Relaxed structures from a DFT study of one Ni atom on free-standing pristine monolayer h-BN

They can include metastable forms and reference structures, such as a clean host or a free molecule. Learned potentials proposed many of the starting structures, and made any amorphous part.

A slab (B36N36Ni, net moment 2 μB), relaxed in r2SCAN+rVV10:
73
Lattice="14.9964 0 0 -7.4982 12.9873 0 0 0 14" pbc="T T F"
N 1.261 0.718 6.125
N 3.752 0.72 6.07
N 6.247 0.721 6.059
N 8.743 0.72 6.083
N 11.234 0.718 6.137
N 13.745 0.721 6.11
B 2.504 1.442 6.095
B 4.999 1.443 6.062
B 7.495 1.443 6.069
B 9.99 1.443 6.108
N 0.002 2.898 6.128
N 2.5 2.887 6.092
N 4.998 2.886 6.062
N 7.496 2.886 6.069
N 9.994 2.887 6.105
N 12.492 2.898 6.133
B -1.251 3.614 6.112
B 1.252 3.613 6.097
B 3.749 3.608 6.07
B 6.247 3.608 6.062
B 8.746 3.608 6.081
B 11.243 3.613 6.107
N -1.251 5.055 6.079
N 1.25 5.054 6.074
N 3.749 5.051 6.063
N 6.247 5.05 6.062
N 8.746 5.051 6.072
N 11.245 5.054 6.082
B -2.501 5.774 6.073
B 0 5.774 6.069
B 2.499 5.773 6.064
B 4.998 5.772 6.063
B 7.497 5.772 6.066
B 9.995 5.773 6.072
N -2.5 7.216 6.059
N -0.001 7.216 6.057
N 2.498 7.215 6.061
N 4.998 7.214 6.07
N 7.497 7.214 6.072
N 9.997 7.215 6.065
B -3.75 7.937 6.059
B -1.251 7.937 6.054
B 1.248 7.936 6.058
B 3.747 7.935 6.07
B 6.247 7.935 6.081
B 8.747 7.935 6.071
N -3.749 9.379 6.057
N -1.251 9.379 6.05
N 1.247 9.379 6.06
N 3.745 9.376 6.083
N 6.247 9.377 6.105
N 8.75 9.376 6.079
B -4.998 10.099 6.069
B -2.5 10.101 6.052
B -0.002 10.101 6.055
B 2.497 10.099 6.076
B 4.995 10.096 6.108
B 7.5 10.096 6.105
N -4.996 11.542 6.074
N -2.499 11.543 6.054
N -0.002 11.543 6.059
N 2.494 11.542 6.086
N 4.989 11.535 6.137
N 7.506 11.535 6.131
B -6.244 12.262 6.108
B -3.748 12.265 6.064
B -1.251 12.265 6.056
B 1.246 12.265 6.075
B 3.743 12.262 6.119
B 0.019 1.454 6.197
B 12.476 1.454 6.203
B 6.248 12.243 6.204
Ni 13.752 0.72 7.95

A slab (B36N36Ni, net moment 2 μB), relaxed in r2SCAN+rVV10:
73
Lattice="14.9964 0 0 -7.4982 12.9873 0 0 0 14" pbc="T T F"
N 3.75 0.742 6.099
N 6.248 0.742 6.079
N 8.746 0.742 6.08
N 11.244 0.742 6.099
N 1.252 0.753 6.12
N 13.742 0.753 6.12
B -0.001 1.469 6.103
B 2.501 1.468 6.098
B 4.998 1.463 6.085
B 7.497 1.463 6.079
B 9.995 1.463 6.085
B 12.493 1.468 6.099
N -0.001 2.91 6.075
N 2.499 2.91 6.078
N 4.998 2.906 6.08
N 7.497 2.906 6.08
N 9.996 2.906 6.08
N 12.494 2.91 6.078
B -1.252 3.63 6.07
B 1.249 3.63 6.07
B 3.749 3.629 6.074
B 6.247 3.627 6.079
B 8.746 3.627 6.079
B 11.245 3.629 6.074
N -1.251 5.072 6.06
N 1.248 5.072 6.06
N 3.747 5.071 6.068
N 6.247 5.07 6.08
N 8.747 5.07 6.08
N 11.246 5.071 6.068
B -2.501 5.792 6.061
B -0.001 5.793 6.056
B 2.498 5.792 6.061
B 4.997 5.79 6.074
B 7.497 5.791 6.085
B 9.997 5.79 6.074
N -2.5 7.234 6.06
N -0.001 7.235 6.053
N 2.497 7.234 6.06
N 4.995 7.232 6.078
N 7.497 7.233 6.099
N 9.999 7.232 6.078
B -3.749 7.955 6.07
B -1.251 7.956 6.056
B 1.248 7.956 6.056
B 3.746 7.955 6.07
B 6.244 7.951 6.099
B 8.75 7.951 6.099
N -3.747 9.397 6.075
N -1.25 9.399 6.059
N 1.247 9.399 6.059
N 3.744 9.397 6.075
N 6.239 9.391 6.12
N 8.755 9.391 6.12
B -4.995 10.118 6.103
B -2.498 10.12 6.07
B -0.001 10.121 6.061
B 2.496 10.12 6.07
B 4.992 10.118 6.103
N -4.989 11.561 6.12
N -2.497 11.563 6.078
N -0.001 11.564 6.068
N 2.494 11.563 6.078
N 4.986 11.561 6.12
N 7.497 11.564 6.101
B -3.745 12.285 6.098
B -1.249 12.286 6.074
B 1.247 12.286 6.074
B 3.742 12.285 6.099
B 7.497 10.098 6.187
B -6.23 12.297 6.186
B 6.228 12.297 6.187
Ni 7.496 11.563 7.947

A slab (B36N36Ni), relaxed in r2SCAN+rVV10:
73
Lattice="14.9964 0 0 -7.4982 12.9873 0 0 0 14" pbc="T T F"
N 1.231 9.39 6.048
N 1.231 0.731 6.112
N 3.743 0.728 6.133
N 6.234 0.731 6.081
N 8.729 0.731 6.067
N 11.225 0.731 6.081
N 13.716 0.728 6.133
B 4.986 1.453 6.107
B 7.481 1.453 6.075
B 9.977 1.453 6.075
B 12.472 1.453 6.107
N -0.022 2.908 6.137
N 2.484 2.908 6.137
N 4.982 2.897 6.108
N 7.48 2.896 6.081
N 9.978 2.896 6.081
N 12.477 2.897 6.109
B -1.271 3.623 6.11
B 1.231 3.624 6.118
B 3.733 3.623 6.11
B 6.231 3.618 6.089
B 8.729 3.618 6.078
B 11.228 3.618 6.089
N -1.27 5.065 6.085
N 1.231 5.065 6.084
N 3.732 5.065 6.084
N 6.231 5.061 6.08
N 8.729 5.061 6.077
N 11.228 5.061 6.08
B -2.519 5.783 6.075
B -0.019 5.785 6.075
B 2.482 5.785 6.075
B 4.981 5.783 6.075
B 7.48 5.782 6.075
B 9.979 5.782 6.076
N -2.518 7.225 6.065
N -0.018 7.227 6.059
N 2.481 7.227 6.059
N 4.98 7.225 6.065
N 7.48 7.224 6.074
N 9.979 7.224 6.074
B -3.767 7.945 6.07
B -1.268 7.947 6.058
B 1.231 7.947 6.054
B 3.73 7.947 6.058
B 6.229 7.945 6.069
B 8.729 7.946 6.08
N -3.765 9.386 6.075
N -1.267 9.389 6.055
N 3.729 9.389 6.054
N 6.227 9.386 6.074
N 8.729 9.387 6.097
B -5.014 10.106 6.099
B -2.516 10.109 6.067
B -0.018 10.111 6.051
B 2.48 10.111 6.051
B 4.979 10.109 6.067
B 7.477 10.106 6.098
N -5.009 11.545 6.127
N 7.471 11.545 6.125
N -2.514 11.552 6.076
N -0.017 11.553 6.056
N 2.48 11.553 6.056
N 4.976 11.552 6.075
B -3.762 12.273 6.11
B -1.266 12.275 6.07
B 1.231 12.275 6.058
B 3.728 12.275 6.07
B 6.225 12.273 6.109
B -0.038 1.464 6.205
B 2.501 1.464 6.206
B -6.267 12.253 6.196
Ni 1.234 0.736 7.952

A slab (B36N36Ni, net moment 2 μB), relaxed in r2SCAN+rVV10:
73
Lattice="14.9964 0 0 -7.4982 12.9873 0 0 0 14" pbc="T T F"
N 1.24 9.385 6.047
B -0.009 10.106 6.049
N 1.24 0.726 6.093
N 3.75 0.724 6.105
N 6.242 0.726 6.068
N 8.738 0.726 6.061
N 11.234 0.726 6.071
N 13.726 0.724 6.109
B 4.995 1.448 6.087
B 7.49 1.448 6.067
B 9.986 1.448 6.068
B 12.481 1.448 6.09
N -0.013 2.902 6.108
N 2.493 2.902 6.107
N 4.991 2.892 6.089
N 7.489 2.891 6.072
N 9.987 2.891 6.073
N 12.485 2.892 6.091
B -1.262 3.618 6.09
B 1.24 3.618 6.092
B 3.742 3.618 6.089
B 6.239 3.613 6.078
B 8.738 3.613 6.072
B 11.237 3.613 6.079
N -1.261 5.059 6.071
N 1.24 5.06 6.067
N 3.741 5.059 6.07
N 6.239 5.056 6.073
N 8.738 5.056 6.074
N 11.237 5.056 6.073
B -2.51 5.778 6.068
B -0.011 5.779 6.063
B 2.49 5.779 6.063
B 4.99 5.778 6.068
B 7.489 5.777 6.072
B 9.987 5.777 6.072
N -2.509 7.22 6.061
N -0.01 7.221 6.053
N 2.49 7.221 6.054
N 4.989 7.22 6.062
N 7.488 7.219 6.073
N 9.988 7.219 6.072
B -3.759 7.94 6.066
B -1.26 7.942 6.055
B 1.24 7.942 6.05
B 3.739 7.942 6.056
B 6.238 7.94 6.068
B 8.738 7.941 6.077
N -3.757 9.382 6.068
N -1.259 9.384 6.052
N 3.738 9.384 6.054
N 6.236 9.382 6.071
N 8.738 9.383 6.089
B -5.006 10.101 6.087
B -2.508 10.105 6.06
B 2.489 10.106 6.051
B 4.987 10.105 6.063
B 7.485 10.101 6.089
N -5.001 11.541 6.104
N -2.506 11.547 6.064
N -0.009 11.549 6.052
N 2.488 11.549 6.054
N 4.986 11.547 6.067
N 7.481 11.541 6.107
B -3.754 12.268 6.089
B -1.257 12.27 6.06
B 1.24 12.271 6.055
B 3.737 12.27 6.063
B 6.234 12.268 6.093
B -0.029 1.459 6.173
B 2.509 1.459 6.17
B -6.258 12.248 6.169
Ni 1.244 0.728 7.953

A slab (B36N36Ni, net moment 2 μB), relaxed in r2SCAN+rVV10:
73
Lattice="14.9964 0 0 -7.4982 12.9873 0 0 0 14" pbc="T T F"
Ni 12.495 2.884 6.052
B 12.496 1.42 7.806
B -1.231 3.619 7.81
B 11.227 3.619 7.807
N 1.252 0.719 7.925
N 3.749 0.72 7.942
N 6.246 0.72 7.941
N 8.743 0.719 7.924
N 11.238 0.712 7.875
N 13.754 0.713 7.876
B 0.004 1.44 7.895
B 2.501 1.442 7.931
B 4.998 1.443 7.94
B 7.495 1.442 7.93
B 9.991 1.44 7.894
N 0.011 2.883 7.879
N 2.502 2.885 7.922
N 4.998 2.885 7.933
N 7.493 2.885 7.921
N 9.985 2.883 7.876
N 12.496 2.886 7.895
B 1.255 3.607 7.901
B 3.75 3.608 7.926
B 6.246 3.608 7.925
B 8.741 3.607 7.899
N -1.247 5.062 7.878
N 1.251 5.051 7.9
N 3.749 5.051 7.92
N 6.247 5.051 7.919
N 8.745 5.051 7.898
N 11.243 5.062 7.876
B -2.501 5.778 7.894
B 0.002 5.777 7.9
B 2.499 5.772 7.914
B 4.998 5.772 7.92
B 7.496 5.772 7.913
B 9.994 5.777 7.898
N -2.501 7.219 7.924
N 0 7.219 7.921
N 2.499 7.215 7.92
N 4.998 7.215 7.918
N 7.497 7.215 7.918
N 9.995 7.219 7.92
B -3.751 7.939 7.93
B -1.25 7.939 7.93
B 1.25 7.938 7.925
B 3.748 7.936 7.92
B 6.247 7.936 7.919
B 8.746 7.938 7.924
N -3.75 9.381 7.941
N -1.251 9.381 7.941
N 1.248 9.38 7.932
N 3.748 9.379 7.918
N 6.248 9.379 7.918
N 8.747 9.38 7.931
B -5 10.101 7.939
B -2.501 10.102 7.945
B -0.001 10.101 7.939
B 2.498 10.099 7.925
B 4.998 10.1 7.912
B 7.498 10.099 7.925
N -4.999 11.543 7.941
N -2.501 11.544 7.948
N -0.002 11.543 7.941
N 2.496 11.541 7.92
N 4.998 11.542 7.897
N 7.5 11.541 7.921
B -6.248 12.264 7.93
B -3.75 12.265 7.945
B -1.251 12.265 7.945
B 1.247 12.264 7.93
B 3.745 12.26 7.898
B 6.251 12.26 7.899

A slab (B36N36Ni, net moment 2 μB), relaxed in r2SCAN+rVV10:
73
Lattice="14.9964 0 0 -7.4982 12.9873 0 0 0 14" pbc="T T F"
Ni 7.497 11.567 6.049
B 7.497 10.096 7.819
B -6.23 12.294 7.814
B 6.228 12.294 7.814
N 3.75 0.74 7.903
N 6.248 0.739 7.923
N 8.746 0.739 7.923
N 11.245 0.74 7.903
N 1.252 0.75 7.882
N 13.743 0.75 7.882
B -0.001 1.467 7.898
B 2.501 1.466 7.903
B 4.999 1.461 7.917
B 7.497 1.461 7.924
B 9.996 1.461 7.917
B 12.493 1.466 7.903
N -0.001 2.908 7.927
N 2.5 2.907 7.924
N 4.999 2.904 7.923
N 7.497 2.903 7.924
N 9.996 2.904 7.923
N 12.495 2.907 7.924
B -1.251 3.627 7.933
B 1.25 3.627 7.933
B 3.749 3.626 7.929
B 6.248 3.625 7.925
B 8.747 3.625 7.925
B 11.245 3.626 7.929
N -1.251 5.069 7.944
N 1.249 5.069 7.944
N 3.748 5.068 7.936
N 6.248 5.067 7.925
N 8.747 5.067 7.925
N 11.247 5.068 7.936
B -2.5 5.79 7.943
B -0.001 5.79 7.948
B 2.498 5.79 7.942
B 4.997 5.788 7.93
B 7.497 5.788 7.919
B 9.997 5.788 7.93
N -2.499 7.232 7.945
N 2.497 7.232 7.945
N 4.995 7.229 7.926
N 7.497 7.23 7.906
N 9.999 7.229 7.926
B 6.245 7.949 7.906
B 8.75 7.949 7.906
B -3.748 7.952 7.934
B -1.25 7.954 7.948
B 1.248 7.954 7.948
B 3.747 7.952 7.934
N -3.746 9.395 7.929
N -1.249 9.396 7.944
N 1.248 9.396 7.944
N 3.745 9.395 7.929
N 6.24 9.389 7.885
N 8.755 9.389 7.885
B -4.994 10.116 7.9
B -2.498 10.118 7.934
B -0.001 10.118 7.942
B 2.496 10.118 7.934
B 4.993 10.116 7.9
N -4.988 11.559 7.882
N -2.496 11.561 7.925
N -0.001 11.561 7.936
N 2.494 11.561 7.925
N 4.986 11.559 7.882
N 7.497 11.561 7.897
B -3.744 12.283 7.903
B -1.249 12.283 7.929
B 1.247 12.283 7.929
B 3.742 12.283 7.904
N -0.001 7.233 7.951

A slab (B36N36Ni, net moment 2 μB), relaxed in r2SCAN+rVV10:
73
Lattice="14.9964 0 0 -7.4982 12.9873 0 0 0 14" pbc="T T F"
Ni 13.733 0.746 6.044
B 0.005 1.477 7.824
B 12.463 1.477 7.825
B 6.234 12.265 7.824
N 1.247 0.741 7.89
N 3.739 0.743 7.931
N 6.234 0.744 7.941
N 8.73 0.743 7.931
N 11.222 0.741 7.891
N 13.733 0.744 7.901
B 2.491 1.465 7.911
B 4.986 1.466 7.935
B 7.482 1.466 7.935
B 9.978 1.465 7.911
N -0.011 2.919 7.891
N 2.487 2.909 7.91
N 4.985 2.909 7.93
N 7.483 2.909 7.931
N 9.982 2.909 7.911
N 12.48 2.919 7.891
B -1.264 3.636 7.907
B 1.238 3.635 7.911
B 3.736 3.63 7.924
B 6.234 3.63 7.931
B 8.733 3.63 7.925
B 11.23 3.635 7.912
N -1.264 5.077 7.935
N 1.237 5.077 7.932
N 3.736 5.073 7.93
N 6.234 5.073 7.93
N 8.733 5.073 7.931
N 11.232 5.077 7.932
B -2.514 5.797 7.94
B -0.013 5.797 7.94
B 2.486 5.796 7.935
B 4.985 5.794 7.931
B 7.484 5.794 7.931
B 9.982 5.796 7.936
N 2.485 7.238 7.942
N 4.985 7.237 7.93
N 7.484 7.237 7.93
N 9.984 7.238 7.942
B -3.763 7.959 7.948
B 1.235 7.959 7.948
B 3.734 7.957 7.935
B 6.234 7.958 7.924
B 8.734 7.957 7.935
N -3.762 9.401 7.95
N 1.234 9.401 7.95
N 3.732 9.399 7.931
N 6.234 9.4 7.91
N 8.736 9.399 7.931
B -5.011 10.122 7.939
B 2.484 10.122 7.939
B 4.982 10.118 7.911
B 7.487 10.118 7.911
N -5.01 11.564 7.934
N -2.512 11.566 7.949
N -0.015 11.566 7.95
N 2.482 11.565 7.934
N 4.977 11.558 7.89
N 7.492 11.558 7.89
B -6.258 12.285 7.906
B -3.761 12.287 7.939
B -1.264 12.288 7.948
B 1.233 12.287 7.939
B 3.73 12.285 7.906
N -2.514 7.239 7.95
N -0.014 7.239 7.95
B -1.264 7.96 7.954
N -1.264 9.402 7.956
B -2.513 10.123 7.953
B -0.015 10.123 7.953
